Relaxed point defects in Te5Sr6Sb2Mg2 (R-3m)

Each is one defect in a periodic cell, named by the atoms that it adds and removes. Nearby atoms may have rearranged, and its site needn't be the most stable one. Unless it was free, the lattice is the bulk crystal's, which may come from another functional.

One Te vacancy (Mg14Sb14Sr42Te34), relaxed in r2SCAN+rVV10:
104
Lattice="9.4247 8.162 0 -21.2055 -4.081 0 -4.7123 -2.7207 27.0614" pbc="T T T"
Te -21.201 -4.079 0.012
Te -14.14 0.003 0.012
Te -9.425 -0.004 0.012
Te -4.712 0 0.013
Te -7.069 4.081 0.013
Te -2.356 4.081 0.013
Te 2.356 4.081 0.014
Sr -18.843 -2.717 1.945
Sr -14.138 -2.717 1.938
Sr -11.781 1.36 1.932
Sr -7.072 1.357 1.938
Sr -2.352 1.359 1.938
Sr 0 5.434 1.945
Sr 4.706 5.445 1.945
Te -11.78 -1.356 3.866
Te -7.091 -1.35 3.876
Te -16.473 -1.346 3.876
Te -9.429 2.719 3.867
Te -4.712 2.721 3.858
Te 0.002 2.696 3.877
Te 7.071 6.799 3.866
Sr -21.207 -4.131 5.815
Sr -14.094 0.024 5.815
Sr -9.468 0.025 5.815
Sr -4.72 -0.001 5.779
Sr -7.065 4.088 5.779
Sr -2.352 4.075 5.779
Sr 2.356 4.081 5.78
Te -18.856 -2.729 7.702
Te -14.13 -2.713 7.701
Te -7.078 1.364 7.701
Te -2.355 1.351 7.701
Te -0.003 5.45 7.702
Te 4.722 5.439 7.702
Sr -16.497 -1.366 9.619
Sr -7.063 -1.36 9.618
Sr -11.779 -1.308 9.588
Sr -9.47 2.695 9.588
Sr -4.713 2.721 9.617
Sr -0.003 2.725 9.618
Sr 7.113 6.775 9.588
Sb -21.207 -4.082 11.622
Sb -14.136 -0.001 11.621
Sb -9.424 0.001 11.623
Sb -4.698 -0.006 11.613
Sb -7.082 4.072 11.613
Sb -2.358 4.097 11.613
Sb 2.356 4.081 11.628
Mg -18.851 -2.724 12.524
Mg -14.146 -2.725 12.517
Mg -11.781 1.36 12.527
Mg -7.061 1.355 12.518
Mg -2.356 1.369 12.518
Mg -0.003 5.443 12.524
Mg 4.715 5.442 12.523
Mg -21.207 -4.08 14.522
Mg -16.496 -4.084 14.514
Mg -14.137 -0.002 14.522
Mg -9.422 0.001 14.522
Mg -4.708 -0.001 14.514
Mg -2.357 4.085 14.514
Mg 2.357 4.081 14.523
Sb -18.849 -2.722 15.422
Sb -14.14 -2.722 15.418
Sb -9.426 -2.72 15.423
Sb -11.781 1.36 15.423
Sb -7.066 1.359 15.418
Sb -2.356 1.364 15.418
Sb 4.714 5.442 15.422
Sr -23.562 -5.44 17.438
Sr -16.493 -1.361 17.438
Sr -11.782 -1.361 17.438
Sr -7.068 -1.36 17.438
Sr -9.423 2.72 17.438
Sr -4.712 2.721 17.436
Sr -0.001 2.721 17.438
Te -21.205 -4.081 19.363
Te -16.493 -4.081 19.363
Te -14.137 0 19.363
Te -9.425 0 19.363
Te -4.712 0.001 19.363
Te -2.357 4.081 19.363
Te 2.356 4.081 19.363
Sr -18.849 -2.721 21.291
Sr -14.137 -2.721 21.291
Sr -9.424 -2.721 21.29
Sr -11.781 1.36 21.291
Sr -7.068 1.36 21.291
Sr -2.356 1.36 21.291
Sr 4.712 5.442 21.291
Te -23.562 -5.442 23.218
Te -16.493 -1.36 23.218
Te -11.78 -1.361 23.219
Te -7.069 -1.36 23.219
Te -9.425 2.72 23.219
Te -4.712 2.721 23.219
Te 0 2.721 23.218
Sr -21.206 -4.081 25.146
Sr -16.494 -4.081 25.146
Sr -14.136 -0.001 25.146
Sr -9.425 0 25.147
Sr -4.712 0.001 25.146
Sr -2.356 4.08 25.146
Sr 2.357 4.082 25.146
